Relaxed structures: Pm-3m NdCd(100) on Pm-3m ThTe(100)

1 cell of NdCd(100) on 1 of ThTe(100), with [001] along [010]; the film is strained by +0.8% and +0.8% in the plane and −1.6% along its normal. The learned potential PET-MAD placed the film on the substrate, for up to three pairs of terminations. DFT then relaxed up to 6 Å on each side of the interface, with the rest of the substrate held and the rest of the film rigid, and the same atoms of each slab alone.

The interface (4 Cd, 4 Nd, 3 Te and 3 Th atoms), relaxed in r2SCAN+rVV10:
14
Lattice="3.852 0 0 0 3.852 0 0 0 38.4" pbc="T T F"
Te 1.924 1.929 6.657
Th 3.851 3.85 8.377
Te 1.928 1.929 10.426
Th 0.001 0.003 12.377
Te 1.927 1.93 14.278
Th 0 0.005 16.183
Cd 1.923 1.933 18.232
Nd 3.848 0.008 20.059
Cd 1.922 1.935 21.913
Nd 3.847 0.01 23.877
Cd 1.921 1.935 25.759
Nd 3.845 0.009 27.736
Cd 1.922 1.931 29.796
Nd 3.847 0.003 31.599

The slab of Pm-3m ThTe(100) alone (3 Te and 3 Th atoms), relaxed in r2SCAN+rVV10:
6
Lattice="3.852 0 0 0 3.852 0 0 0 22.4" pbc="T T F"
Te 1.924 1.929 6.538
Th 3.851 3.85 8.258
Te 1.928 1.929 10.307
Th 0.002 0.002 12.243
Te 1.928 1.928 14.166
Th 0.002 0.002 15.956

The strained slab of Pm-3m NdCd(100) alone (4 Cd and 4 Nd atoms), relaxed in r2SCAN+rVV10:
8
Lattice="3.852 0 0 0 3.852 0 0 0 26.88" pbc="T T F"
Cd 1.918 1.948 6.797
Nd 3.843 0.022 8.639
Cd 1.916 1.947 10.605
Nd 3.84 0.02 12.527
Cd 1.915 1.946 14.408
Nd 3.839 0.02 16.385
Cd 1.915 1.942 18.446
Nd 3.84 0.013 20.248

The interface (4 Cd, 4 Nd, 3 Te and 3 Th atoms), relaxed in r2SCAN+rVV10:
14
Lattice="3.852 0 0 0 3.852 0 0 0 40.32" pbc="T T F"
Te 1.924 1.929 7.324
Th 3.851 3.85 9.043
Te 1.928 1.929 11.093
Th 0.001 0.003 12.997
Te 1.927 1.929 14.893
Th 0 0.004 16.842
Nd 1.924 1.933 19.5
Cd 3.849 0.008 21.354
Nd 1.921 1.935 23.332
Cd 3.847 0.009 25.262
Nd 1.921 1.935 27.143
Cd 0.001 0.01 29.144
Nd 1.923 1.928 31.149
Cd 0 0.002 33.03

The strained slab of Pm-3m NdCd(100) alone (4 Cd and 4 Nd atoms), relaxed in r2SCAN+rVV10:
8
Lattice="3.852 0 0 0 3.852 0 0 0 26.88" pbc="T T F"
Nd 1.922 1.935 6.827
Cd 3.848 0.01 8.542
Nd 1.919 1.939 10.563
Cd 3.843 0.014 12.485
Nd 1.917 1.94 14.366
Cd 3.849 0.015 16.366
Nd 1.919 1.933 18.372
Cd 3.848 0.006 20.252

The interface (4 Cd, 4 Nd, 3 Te and 3 Th atoms), relaxed in r2SCAN+rVV10:
14
Lattice="3.852 0 0 0 3.852 0 0 0 38.4" pbc="T T F"
Th 0 0.005 6.673
Te 1.931 1.931 8.415
Th 0.002 0.006 10.314
Te 1.93 1.931 12.269
Th 0.005 0.004 14.214
Te 1.933 1.928 16.101
Nd 0.009 3.851 18.022
Cd 1.942 1.923 20.041
Nd 0.017 3.848 21.817
Cd 1.944 1.921 23.731
Nd 0.018 3.847 25.612
Cd 1.949 1.921 27.613
Nd 0.02 3.84 29.618
Cd 1.948 1.913 31.498

The slab of Pm-3m ThTe(100) alone (3 Te and 3 Th atoms), relaxed in r2SCAN+rVV10:
6
Lattice="3.852 0 0 0 3.852 0 0 0 22.4" pbc="T T F"
Th 0 0.005 6.551
Te 1.931 1.931 8.293
Th 0.002 0.006 10.192
Te 1.928 1.931 12.131
Th 0.001 0.002 14.19
Te 1.927 1.928 15.874
